Relaxed surfaces of CoFe2S3 (Imm2)

Miller indices refer to the conventional cell with roughly a = 3.8 Å, b = 11.3 Å, c = 5.3 Å. A slab's termination, or an adsorbate's site, needn't be the most stable one. Unless it was free, the lattice is the bulk crystal's, which may come from another functional.

A (010) slab (4 Co, 8 Fe and 12 S atoms), relaxed in r2SCAN with the first 8 atoms held:
24
Lattice="5.3922 0 0 0 7.4209 0 0 0 23.3906" pbc="T T F"
Fe 5.388 0.137 10.736
Fe 5.388 3.848 10.736
S 4.018 1.99 10.762
S 4.018 5.701 10.762
S 1.322 0.049 12.628
S 1.322 3.759 12.628
Fe 2.692 1.902 12.654
Fe 2.692 5.612 12.654
S 3.952 1.93 6.906
S 3.952 5.64 6.906
Fe 4.938 0.079 7.644
Fe 4.938 3.79 7.644
Co 2.764 2.076 8.844
Co 2.764 5.786 8.844
S 1.42 0.208 8.924
S 1.42 3.919 8.924
S 4.116 1.831 14.467
Co 0.068 3.673 14.546
S 4.116 5.541 14.467
Co 0.068 7.384 14.546
Fe 2.241 1.959 15.746
Fe 2.242 5.67 15.746
S 1.256 0.109 16.484
S 1.256 3.819 16.484

A (051) slab (12 Co, 24 Fe and 36 S atoms), relaxed in r2SCAN with the first 28 atoms held:
72
Lattice="7.4209 0 0 1.6716 14.5814 0 0 0 26.2734" pbc="T T F"
Fe 1.902 1.795 10.982
Fe 5.612 1.795 10.982
S 3.662 11.896 11.181
S 7.372 11.896 11.181
Fe 1.809 13.153 11.727
Fe 5.519 13.153 11.727
S 1.855 8.771 11.889
S 5.566 8.771 11.889
Co 3.71 9.973 12.385
Co 7.421 9.973 12.385
S 3.759 5.504 12.539
S 7.469 5.504 12.539
Fe 1.902 6.78 13.037
Fe 5.612 6.78 13.037
S 1.99 2.3 13.236
S 5.701 2.3 13.236
Fe 3.848 3.557 13.783
Fe 7.558 3.557 13.783
S 1.855 13.756 13.945
S 5.566 13.756 13.945
Co 2.039 0.377 14.44
Co 5.749 0.377 14.44
S 3.759 10.489 14.594
S 7.469 10.489 14.594
Fe 1.902 11.765 15.093
Fe 5.612 11.765 15.093
S 1.99 7.285 15.292
S 5.701 7.285 15.292
S 3.783 1.827 6.961
S 7.494 1.827 6.961
S 3.558 13.333 7.816
S 7.268 13.333 7.816
Fe 1.921 2.515 7.974
Fe 5.632 2.515 7.974
Co 1.666 14.53 8.281
Co 5.376 14.53 8.281
S 1.811 10.165 8.489
S 5.522 10.165 8.489
Fe 3.635 11.389 8.885
Fe 7.345 11.389 8.885
S 3.701 6.99 9.114
S 7.411 6.99 9.114
Fe 1.818 8.172 9.636
Fe 5.529 8.172 9.636
S 1.878 3.815 9.852
S 5.588 3.815 9.852
Co 3.732 5.077 10.297
Co 7.442 5.077 10.297
S 3.765 0.513 10.519
S 7.476 0.513 10.519
Fe 3.729 1.731 15.717
Fe 7.439 1.731 15.717
Fe 3.879 8.559 15.866
Fe 7.59 8.559 15.866
S 3.81 4.055 15.981
S 7.52 4.055 15.981
Fe 3.569 13.125 16.362
Fe 7.279 13.125 16.362
Co 1.979 5.312 16.535
Co 5.69 5.312 16.535
S 1.896 0.827 16.706
S 5.607 0.827 16.706
Co 1.464 9.966 17.45
Co 5.174 9.966 17.45
S 1.728 12.219 17.368
S 5.439 12.219 17.368
S 3.366 8.96 18.123
S 7.076 8.96 18.123
Fe 3.368 6.683 18.285
Fe 7.079 6.683 18.285
S 1.521 5.582 18.774
S 5.232 5.582 18.774

A (011) slab (6 Co, 12 Fe and 18 S atoms), relaxed in r2SCAN with the first 12 atoms held:
36
Lattice="6.3997 0 0 -1.9384 7.1633 0 0 0 27.4733" pbc="T T F"
Fe -0.05 1.956 11.922
Fe -1.019 5.538 11.922
S 4.19 1.324 12.389
S 3.221 4.906 12.389
Co 3.157 2.967 13.56
Co 2.188 6.548 13.56
S 1.011 2.335 13.94
S 0.042 5.917 13.94
Fe 0.941 0.397 15.184
Fe -0.029 3.978 15.184
S 4.193 3.297 15.552
S 3.223 6.879 15.552
S -0.1 2.04 7.553
S -1.106 5.616 7.563
Co 6.19 0.084 8.643
Co 5.241 3.658 8.649
S 2.205 6.413 9.081
S 3.226 2.831 9.158
Fe 1.064 2.269 9.431
Fe 0.058 5.867 9.441
Fe 3.207 0.862 10.374
Fe 2.265 4.514 10.358
S 0.951 0.32 10.723
S 0.019 3.915 10.707
Fe 3.116 5.004 16.843
Fe 4.112 1.413 16.882
S 2.026 0.559 17.159
S 1.054 4.132 17.159
Co 1.208 2.235 18.407
Co 0.188 5.807 18.359
S 4.476 5.119 18.714
S 5.488 1.559 18.774
Fe 2.833 6.594 19.03
Fe 3.864 2.989 19.21
S 1.136 6.162 20.234
S 2.102 2.581 20.316

A (021) slab (12 Co, 24 Fe and 36 S atoms), relaxed in r2SCAN with the first 30 atoms held:
72
Lattice="7.4209 0 0 -4.0776 15.4879 0 0 0 25.4167" pbc="T T F"
Fe 1.902 0.568 10.606
Fe 5.612 0.568 10.606
S -0.049 6 10.94
S 3.662 6 10.94
Co 0 3.757 11.279
Co 3.71 3.757 11.279
S -1.99 9.217 11.576
S 1.72 9.217 11.576
Fe 1.809 6.936 11.942
Fe 5.519 6.936 11.942
S -0.184 12.473 12.281
S 3.527 12.473 12.281
Fe -0.137 10.19 12.541
Fe 3.573 10.19 12.541
S 1.99 0.134 12.875
S 5.701 0.134 12.875
Co -2.039 13.378 13.214
Co 1.672 13.378 13.214
S 0.049 3.35 13.511
S 3.759 3.35 13.511
Fe 0.137 1.069 13.877
Fe 3.848 1.069 13.877
S 1.855 6.606 14.216
S 5.566 6.606 14.216
Fe 1.902 4.323 14.476
Fe 5.612 4.323 14.476
S -0.049 9.755 14.81
S 3.662 9.755 14.81
Co 0 7.512 15.15
Co 3.71 7.512 15.15
S 0.063 2.564 7.114
S 3.773 2.564 7.114
S 1.857 5.716 7.801
S 5.567 5.716 7.801
Fe 1.914 3.45 8.014
Fe 5.625 3.45 8.014
S -0.13 8.855 8.403
S 3.581 8.855 8.403
Fe -0.036 6.643 8.698
Fe 3.674 6.643 8.698
S -2.074 11.957 9.078
S 1.637 11.957 9.078
Co 0.063 1.824 9.2
Co 3.773 1.824 9.2
Co -2.018 9.694 9.349
Co 1.693 9.694 9.349
S -0.287 15.115 9.665
S 3.423 15.115 9.665
Fe -0.241 12.815 9.995
Fe 3.47 12.815 9.995
S 1.868 2.881 10.276
S 5.579 2.881 10.276
Fe -0.399 14.095 14.943
Fe 3.311 14.095 14.943
S -2.227 12.906 15.448
S 1.484 12.906 15.448
Co 1.604 1.683 15.843
Co 5.314 1.683 15.843
Fe -1.906 10.682 15.818
Fe 1.805 10.682 15.818
S 3.5 0.546 16.135
S 7.21 0.546 16.135
Fe -0.099 4.971 16.151
Fe 3.611 4.971 16.151
S 1.773 3.753 16.719
S 5.484 3.753 16.719
Fe -2 8.123 16.934
Fe 1.711 8.123 16.934
S -0.125 6.888 17.41
S 3.586 6.888 17.41
S -1.961 10.067 17.872
S 1.75 10.067 17.872
